Relaxed crystal structures

Ag3In2(PO4)3 (C2/c), relaxed in r2SCAN+rVV10:
{"group": "C2/c", "cell": {"a": 12.552, "b": 12.781, "c": 6.58, "beta": 113.2}, "sites": [["Ag", "4a", 0, 0, 0], ["Ag", "4e", 0, 0.216, 0.25], ["Ag", "4e", 0, 0.496, 0.25], ["In", "8f", 0.2273, 0.3443, 0.1547], ["P", "4e", 0, 0.7691, 0.25], ["P", "8f", 0.2388, 0.3986, 0.6367], ["O", "8f", 0.0516, 0.3018, 0.956], ["O", "8f", 0.0905, 0.1579, 0.7188], ["O", "8f", 0.1408, 0.0706, 0.3416], ["O", "8f", 0.1663, 0.4982, 0.6332], ["O", "8f", 0.1734, 0.3369, 0.4216], ["O", "8f", 0.243, 0.3288, 0.8338]]}

Ba4In6O13 (Iba2), relaxed in r2SCAN+rVV10:
{"group": "Iba2", "cell": {"a": 11.831, "b": 20.936, "c": 5.798}, "sites": [["Ba", "8c", 0.1233, 0.336, 0], ["Ba", "8c", 0.1313, 0.1557, 0.0063], ["In", "8c", 0.1059, 0.4522, 0.5028], ["In", "8c", 0.1241, 0.2468, 0.5009], ["In", "8c", 0.1286, 0.0369, 0.5601], ["O", "4a", 0, 0, 0.2874], ["O", "8c", 0.0033, 0.2402, 0.7573], ["O", "8c", 0.0775, 0.4543, 0.8712], ["O", "8c", 0.1173, 0.3545, 0.4824], ["O", "8c", 0.132, 0.1323, 0.4952], ["O", "8c", 0.2199, 0.0353, 0.8936], ["O", "8c", 0.2494, 0.2475, 0.2497]]}

Zn2InGaO5 (P63/mmc), relaxed in r2SCAN+rVV10:
{"group": "P6_3/mmc", "cell": {"a": 3.29, "c": 22.317}, "sites": [["Zn", "4f", "1/3", "2/3", 0.1356], ["In", "2a", 0, 0, 0], ["Ga", "2b", 0, 0, 0.25], ["O", "2c", "1/3", "2/3", 0.25], ["O", "4e", 0, 0, 0.1622], ["O", "4f", "1/3", "2/3", 0.0482]]}

In2TiO5 (Pnma), relaxed in r2SCAN+rVV10:
{"group": "Pnma", "cell": {"a": 7.249, "b": 3.497, "c": 14.903}, "sites": [["In", "4c", 0.0994, 0.25, 0.0837], ["In", "4c", 0.1718, 0.25, 0.7392], ["Ti", "4c", 0.109, 0.25, 0.4224], ["O", "4c", 0.2419, 0.25, 0.3194], ["O", "4c", 0.3463, 0.25, 0.496], ["O", "4c", 0.3716, 0.25, 0.1486], ["O", "4c", 0.4266, 0.25, 0.9547], ["O", "4c", 0.4389, 0.25, 0.6755]]}

Sr2In2O5 (Ima2), relaxed in r2SCAN+rVV10:
{"group": "Ima2", "cell": {"a": 15.806, "b": 6.048, "c": 5.813}, "sites": [["Sr", "8c", 0.107, 0.0244, 0], ["In", "4a", 0, 0, 0.4867], ["In", "4b", 0.25, 0.5628, 0.0282], ["O", "4b", 0.25, 0.6172, 0.387], ["O", "8c", 0.0166, 0.744, 0.2408], ["O", "8c", 0.1384, 0.0789, 0.4431]]}

Ba3In2O6 (I4/mmm), relaxed in r2SCAN+rVV10:
{"group": "I4/mmm", "cell": {"a": 4.188, "c": 21.535}, "sites": [["Ba", "2a", 0, 0, 0], ["Ba", "4e", 0, 0, 0.183], ["In", "4e", 0, 0, 0.398], ["O", "8g", 0, 0.5, 0.0838], ["O", "4e", 0, 0, 0.3016]]}
